Relaxed structures: F-43m AlSb(110) on P21/m PbTi3O7(100)

3 cells of AlSb(110) on 2 of PbTi3O7(100), with [1-1-2] along [010]; the film is strained by +0.9% and +0.4% in the plane and −0.3% along its normal. The learned potential PET-MAD placed the film on the substrate, for up to three pairs of terminations. DFT then relaxed up to 6 Å on each side of the interface, with the rest of the substrate held and the rest of the film rigid, and the same atoms of each slab alone.

The interface (33 Al, 84 O, 12 Pb, 33 Sb and 36 Ti atoms), relaxed in r2SCAN+rVV10:
198
Lattice="7.6159 0 0 0 10.7219 0 0 0 57.6" pbc="T T F"
Pb 2.676 4.617 7.284
Pb 6.484 4.617 7.284
O 1.058 6.358 7.629
O 4.866 6.358 7.629
O 0.904 3.631 8.286
O 4.712 3.631 8.286
O 0.967 9.135 8.722
O 4.775 9.135 8.722
O 2.85 0.628 8.849
O 6.658 0.628 8.849
Ti 2.87 9.646 9.091
Ti 6.678 9.646 9.091
Ti 0.983 7.157 9.177
Ti 4.791 7.157 9.177
O 2.878 7.548 9.543
O 6.686 7.548 9.543
Ti 0.921 3.531 10.11
Ti 4.729 3.531 10.11
O 0.952 5.494 10.168
O 4.76 5.494 10.168
O 2.834 3.2 10.254
O 6.642 3.2 10.254
O 0.935 1.581 10.606
O 4.743 1.581 10.606
Ti 2.84 1.295 10.747
Ti 6.648 1.295 10.747
O 2.861 9.925 10.929
O 6.669 9.925 10.929
O 0.963 7.807 11.476
O 4.771 7.807 11.476
Ti 2.865 8.136 11.791
Ti 6.673 8.136 11.791
O 0.942 3.971 12.136
O 4.75 3.971 12.136
Ti 0.963 5.779 12.108
Ti 4.771 5.779 12.108
O 2.862 6.202 12.125
O 6.67 6.202 12.125
O 2.846 1.447 12.607
O 6.654 1.447 12.607
O 2.856 8.655 13.468
O 6.664 8.655 13.468
Pb 0.952 0.259 13.711
Pb 4.76 0.259 13.711
Pb 2.856 3.487 13.802
Pb 6.664 3.487 13.802
O 0.952 5.813 14.045
O 4.76 5.813 14.045
O 0.952 2.308 14.841
O 4.76 2.308 14.841
O 0.952 8.257 15.427
O 4.76 8.257 15.427
Ti 2.856 8.668 15.406
Ti 6.664 8.668 15.406
O 2.856 10.488 15.382
O 6.664 10.488 15.382
Ti 0.952 6.254 15.759
Ti 4.76 6.254 15.759
O 2.856 6.673 16.081
O 6.664 6.673 16.081
O 0.952 4.526 16.582
O 4.76 4.526 16.582
Ti 0.952 2.537 16.681
Ti 4.76 2.537 16.681
O 2.856 2.223 16.844
O 6.664 2.223 16.844
O 0.952 0.587 17.186
O 4.76 0.587 17.186
Ti 2.856 0.273 17.35
Ti 6.664 0.273 17.35
O 2.856 9.005 17.448
O 6.664 9.005 17.448
O 0.952 6.858 17.95
O 4.76 6.858 17.95
Ti 2.856 7.278 18.271
Ti 6.664 7.278 18.271
O 0.952 3.043 18.649
O 4.76 3.043 18.649
Ti 0.952 4.864 18.624
Ti 4.76 4.864 18.624
O 2.856 5.274 18.603
O 6.664 5.274 18.603
O 2.856 0.502 19.19
O 6.664 0.502 19.19
O 2.856 7.719 19.986
O 6.664 7.719 19.986
Pb 0.952 10.045 20.229
Pb 4.76 10.045 20.229
Pb 2.856 2.55 20.319
Pb 6.664 2.55 20.319
O 0.952 4.876 20.562
O 4.76 4.876 20.562
O 0.953 1.342 21.413
O 4.755 1.38 21.36
O 0.958 7.316 21.919
O 4.764 7.321 21.94
Ti 2.855 7.758 21.936
Ti 6.676 7.75 21.933
O 2.84 9.537 21.916
O 6.68 9.552 21.887
Ti 0.971 5.381 22.247
Ti 4.755 5.387 22.243
O 2.869 5.708 22.56
O 6.667 5.704 22.558
O 0.961 3.568 23.07
O 4.745 3.58 23.13
Ti 4.746 1.483 23.188
Ti 0.954 1.472 23.278
O 2.858 1.22 23.401
O 6.651 1.228 23.389
O 4.755 10.339 23.629
O 0.942 10.323 23.849
O 6.692 8.042 23.893
Ti 6.628 9.987 23.917
O 2.836 8.012 23.955
Ti 2.861 9.976 24.016
O 1.002 5.927 24.432
O 4.734 5.915 24.513
Ti 6.687 6.306 24.799
Ti 0.955 3.852 24.894
Ti 2.869 6.37 24.917
Ti 4.755 3.875 24.954
O 4.75 2.105 25.226
O 0.965 2.152 25.178
O 6.656 4.309 25.216
O 2.849 4.374 25.252
O 3.114 10.14 25.748
O 6.421 10.082 25.723
O 6.911 6.845 26.377
O 2.91 6.965 26.623
Pb 4.722 0.461 26.782
Pb 0.478 8.822 26.751
Al 3.54 6.863 28.276
Sb 3.766 4.197 28.42
Sb 0.948 0.871 28.543
Sb 5.909 8.177 28.814
Al 1.372 3.383 29.172
Al 6.281 10.657 29.51
Sb 2.244 7.953 30.563
Al 4.722 3.667 30.837
Sb 7.281 4.516 30.844
Al 7.301 7.201 30.837
Al 2.117 10.643 30.769
Sb 4.55 1.028 31.073
Al 3.417 7.191 32.911
Sb 0.91 0.852 32.986
Al 0.939 3.552 33.013
Sb 3.451 4.521 33.017
Sb 5.988 8.013 33.013
Al 5.996 10.685 33.06
Sb 4.716 0.89 35.172
Al 4.726 3.57 35.172
Sb 7.255 4.464 35.172
Al 7.265 7.144 35.172
Sb 2.178 8.038 35.172
Al 2.187 10.718 35.172
Sb 0.908 0.89 37.345
Al 0.918 3.57 37.344
Sb 3.447 4.464 37.345
Al 3.457 7.144 37.344
Sb 5.986 8.038 37.345
Al 5.995 10.718 37.344
Sb 4.716 0.89 39.517
Al 4.726 3.57 39.517
Sb 7.255 4.464 39.517
Al 7.265 7.144 39.517
Sb 2.178 8.038 39.517
Al 2.187 10.718 39.517
Sb 0.908 0.89 41.69
Al 0.918 3.57 41.69
Sb 3.447 4.464 41.69
Al 3.457 7.144 41.69
Sb 5.986 8.038 41.69
Al 5.995 10.718 41.69
Sb 4.716 0.89 43.862
Al 4.726 3.57 43.862
Sb 7.255 4.464 43.862
Al 7.265 7.144 43.862
Sb 2.178 8.038 43.862
Al 2.187 10.718 43.862
Al 0.931 3.562 46.016
Al 3.47 7.136 46.016
Al 6.008 10.71 46.016
Sb 0.93 0.878 46.052
Sb 3.469 4.452 46.052
Sb 6.007 8.026 46.052
Sb 4.695 0.903 48.17
Sb 7.234 4.477 48.17
Sb 2.156 8.051 48.17
Al 2.162 0.012 48.292
Al 4.701 3.586 48.292
Al 7.24 7.159 48.292
Al 1.298 3.285 49.815
Al 3.837 6.859 49.815
Al 6.375 10.433 49.815
Sb 1.052 0.774 50.604
Sb 3.591 4.348 50.604
Sb 6.129 7.922 50.604

The strained slab of F-43m AlSb(110) alone (33 Al and 33 Sb atoms), relaxed in r2SCAN+rVV10:
66
Lattice="7.6159 0 0 0 10.7219 0 0 0 35.84" pbc="T T F"
Sb 1.147 0.285 6.836
Sb 3.683 3.859 6.834
Sb 6.219 7.434 6.834
Al 1.39 2.797 7.622
Al 3.926 6.371 7.621
Al 6.469 9.945 7.621
Al 4.792 3.098 9.147
Al 7.33 6.674 9.148
Al 2.254 10.246 9.148
Sb 4.788 0.416 9.267
Sb 7.326 3.991 9.268
Sb 2.248 7.564 9.267
Sb 1.019 0.392 11.387
Al 1.024 3.074 11.423
Sb 3.558 3.966 11.387
Al 3.561 6.648 11.421
Sb 6.096 7.542 11.388
Al 6.1 10.223 11.422
Sb 4.808 0.404 13.574
Al 4.817 3.083 13.574
Sb 7.346 3.978 13.574
Al 7.356 6.657 13.574
Sb 2.269 7.551 13.574
Al 2.279 10.231 13.574
Sb 1 0.404 15.746
Al 1.009 3.083 15.746
Sb 3.538 3.978 15.746
Al 3.548 6.657 15.746
Sb 6.077 7.551 15.746
Al 6.087 10.231 15.746
Sb 4.808 0.404 17.919
Al 4.817 3.083 17.919
Sb 7.346 3.978 17.919
Al 7.356 6.657 17.919
Sb 2.269 7.551 17.919
Al 2.279 10.231 17.919
Sb 1 0.404 20.091
Al 1.009 3.083 20.091
Sb 3.538 3.978 20.091
Al 3.548 6.657 20.091
Sb 6.077 7.551 20.091
Al 6.087 10.231 20.091
Sb 4.808 0.404 22.264
Al 4.817 3.083 22.264
Sb 7.346 3.978 22.264
Al 7.356 6.657 22.264
Sb 2.269 7.551 22.264
Al 2.279 10.231 22.264
Al 1.022 3.075 24.418
Al 3.561 6.649 24.418
Al 6.1 10.223 24.418
Sb 1.021 0.392 24.454
Sb 3.56 3.966 24.454
Sb 6.098 7.539 24.454
Sb 4.786 0.416 26.572
Sb 7.325 3.99 26.572
Sb 2.247 7.564 26.572
Al 4.792 3.099 26.694
Al 7.331 6.673 26.694
Al 2.254 10.246 26.694
Al 1.389 2.798 28.217
Al 3.928 6.372 28.217
Al 6.466 9.946 28.217
Sb 1.143 0.287 29.006
Sb 3.682 3.861 29.006
Sb 6.221 7.435 29.006
